Relaxed structures: I4/mmm TiH2(101) on P63/mmc Ru(0001)

3 cells of TiH2(101) on 4 of Ru(0001), with [1-3-1] along [11-20]; the film is strained by +2.8% and −2.4% in the plane and −0.2% along its normal. The learned potential PET-MAD placed the film on the substrate, for up to three pairs of terminations. DFT then relaxed up to 6 Å on each side of the interface, with the rest of the substrate held and the rest of the film rigid, and the same atoms of each slab alone.

The interface (24 H, 24 Ru and 12 Ti atoms), relaxed in r2SCAN+rVV10:
60
Lattice="5.3983 0 0 -2.6992 4.6751 0 0 0 34.56" pbc="T T F"
Ru 0.001 1.557 6.69
Ru 2.7 1.557 6.69
Ru -1.349 3.895 6.69
Ru 1.35 3.895 6.69
Ru 1.35 0.779 8.742
Ru 4.049 0.779 8.742
Ru 0 3.117 8.742
Ru 2.699 3.117 8.742
Ru -0.001 1.557 10.893
Ru 2.699 1.557 10.893
Ru -1.35 3.895 10.893
Ru 1.349 3.895 10.893
Ru 1.338 0.776 13.015
Ru 4.033 0.792 13.016
Ru -0.001 3.122 13.018
Ru 2.689 3.12 13.022
Ru -0.002 1.556 15.146
Ru 2.657 1.556 15.13
Ru -1.333 3.866 15.133
Ru 1.367 3.933 15.131
Ru 0.094 3.103 17.25
Ru 2.689 3.115 17.211
Ru 1.268 0.701 17.255
Ru 4.009 0.882 17.254
H 0.922 0.067 18.942
H 3.641 1.482 18.94
H 0.806 3.098 18.937
Ti 1.839 1.605 19.537
Ti -0.986 3.123 19.537
Ti 1.816 4.592 19.536
H -0.008 1.552 20.229
H -0.007 4.668 20.236
H 2.691 3.107 20.275
H 4.499 0.006 21.503
H 1.797 1.558 21.503
H -0.895 3.119 21.503
Ti 2.701 0.002 22.146
Ti 0 1.56 22.147
Ti 2.7 3.119 22.143
H 0.906 0.012 22.782
H 3.604 1.57 22.782
H 0.905 3.128 22.783
H 2.727 0.054 24.084
H 0.027 1.612 24.084
H 2.726 3.17 24.084
Ti 0.93 0.061 24.694
Ti 3.629 1.619 24.694
Ti 0.93 3.178 24.694
H 4.533 0.067 25.346
H 1.834 1.626 25.346
H -0.865 3.184 25.346
H 0.943 0.097 26.602
H 3.643 1.655 26.602
H 0.943 3.214 26.602
Ti 4.544 0.101 27.188
Ti 1.845 1.659 27.188
Ti -0.854 3.218 27.188
H 2.745 0.101 27.965
H 0.046 1.659 27.965
H 2.745 3.218 27.965

The strained slab of I4/mmm TiH2(101) alone (24 H and 12 Ti atoms), relaxed in r2SCAN+rVV10:
36
Lattice="5.3983 0 0 -2.6992 4.6751 0 0 0 22.4" pbc="T T F"
H 3.58 1.546 6.549
H 0.881 3.105 6.549
H -1.818 4.663 6.549
Ti 1.781 1.547 7.381
Ti -0.918 3.105 7.381
Ti 1.781 4.663 7.381
H -0.016 1.548 7.977
H 2.683 3.107 7.977
H -0.016 4.665 7.977
H 1.795 1.552 9.259
H -0.904 3.11 9.259
H 1.795 4.668 9.259
Ti -0.002 1.552 9.932
Ti 2.697 3.111 9.932
Ti -0.002 4.669 9.932
H 3.6 1.557 10.549
H 0.901 3.115 10.549
H -1.798 4.674 10.549
H 2.717 0.016 11.844
H 0.018 1.575 11.844
H 2.717 3.133 11.844
Ti 0.921 0.024 12.453
Ti 3.62 1.582 12.453
Ti 0.921 3.14 12.453
H 4.524 0.03 13.104
H 1.825 1.588 13.104
H -0.874 3.147 13.104
H 0.934 0.059 14.361
H 3.634 1.618 14.361
H 0.934 3.176 14.361
Ti 4.535 0.063 14.947
Ti 1.836 1.622 14.947
Ti -0.863 3.18 14.947
H 2.736 0.064 15.724
H 0.037 1.622 15.724
H 2.736 3.18 15.724
